Relaxed surfaces of Li2ThGe2 (I4/mmm)

Miller indices refer to the conventional cell with roughly a = 4.1 Å, c = 11.8 Å. A slab's termination, or an adsorbate's site, needn't be the most stable one. Unless it was free, the lattice is the bulk crystal's, which may come from another functional.

A (001) slab with H added as an adsorbate (8 Ge, 1 H, 8 Li and 4 Th atoms), relaxed in RPBE with the first 12 atoms held:
21
Lattice="4.1883 4.1883 0 -4.1883 4.1883 0 0 0 25.4438" pbc="T T F"
Ge 0 0 6.593
Ge 0 4.188 6.593
Th -2.094 2.094 7.652
Th 2.094 2.094 7.652
Ge 0 0 9.094
Ge 0 4.188 9.094
Li 0 2.094 10.679
Li -2.094 4.188 10.679
Li 2.094 4.188 10.679
Li 0 6.282 10.679
Ge -2.094 2.094 12.264
Ge 2.094 2.094 12.264
Th 0 0 13.639
Th 0 4.188 13.569
Ge -2.094 2.094 14.786
Ge 2.094 2.094 14.786
H 0 0 16.164
Li 0 2.011 16.284
Li -2.177 4.188 16.284
Li 2.177 4.188 16.284
Li 0 6.366 16.284

A (001) slab with NH added as an adsorbate (8 Ge, 1 H, 8 Li, 1 N and 4 Th atoms), relaxed in RPBE with the first 12 atoms held:
22
Lattice="4.1883 4.1883 0 -4.1883 4.1883 0 0 0 25.4438" pbc="T T F"
Ge 0 0 6.593
Ge 0 4.188 6.593
Th -2.094 2.094 7.652
Th 2.094 2.094 7.652
Ge 0 0 9.094
Ge 0 4.188 9.094
Li 0 2.094 10.679
Li -2.094 4.188 10.679
Li 2.094 4.188 10.679
Li 0 6.282 10.679
Ge -2.094 2.094 12.264
Ge 2.094 2.094 12.264
Th 0.001 4.189 13.652
Th 0 0.001 13.948
Ge -2.094 2.094 14.756
Ge -2.093 6.282 14.756
N 0.001 0.001 16.432
Li 0.001 2.004 16.376
Li -2.185 4.188 16.377
Li 2.186 4.188 16.377
Li 0.001 6.374 16.377
H 0 0 17.469

A (001) slab (8 Ge, 8 Li and 4 Th atoms), relaxed in RPBE with the first 12 atoms held:
20
Lattice="4.1883 4.1883 0 -4.1883 4.1883 0 0 0 25.4438" pbc="T T F"
Ge 0 0 6.593
Ge 0 4.188 6.593
Th -2.094 2.094 7.652
Th 2.094 2.094 7.652
Ge 0 0 9.094
Ge 0 4.188 9.094
Li 0 2.094 10.679
Li -2.094 4.188 10.679
Li 2.094 4.188 10.679
Li 0 6.282 10.679
Ge -2.094 2.094 12.264
Ge 2.094 2.094 12.264
Th 0 0.001 13.536
Th 0.001 4.189 13.536
Ge -2.094 2.094 14.808
Ge -2.093 6.282 14.808
Li 0.001 2.097 16.299
Li -2.092 4.188 16.299
Li 2.094 4.188 16.3
Li 0.001 6.282 16.3
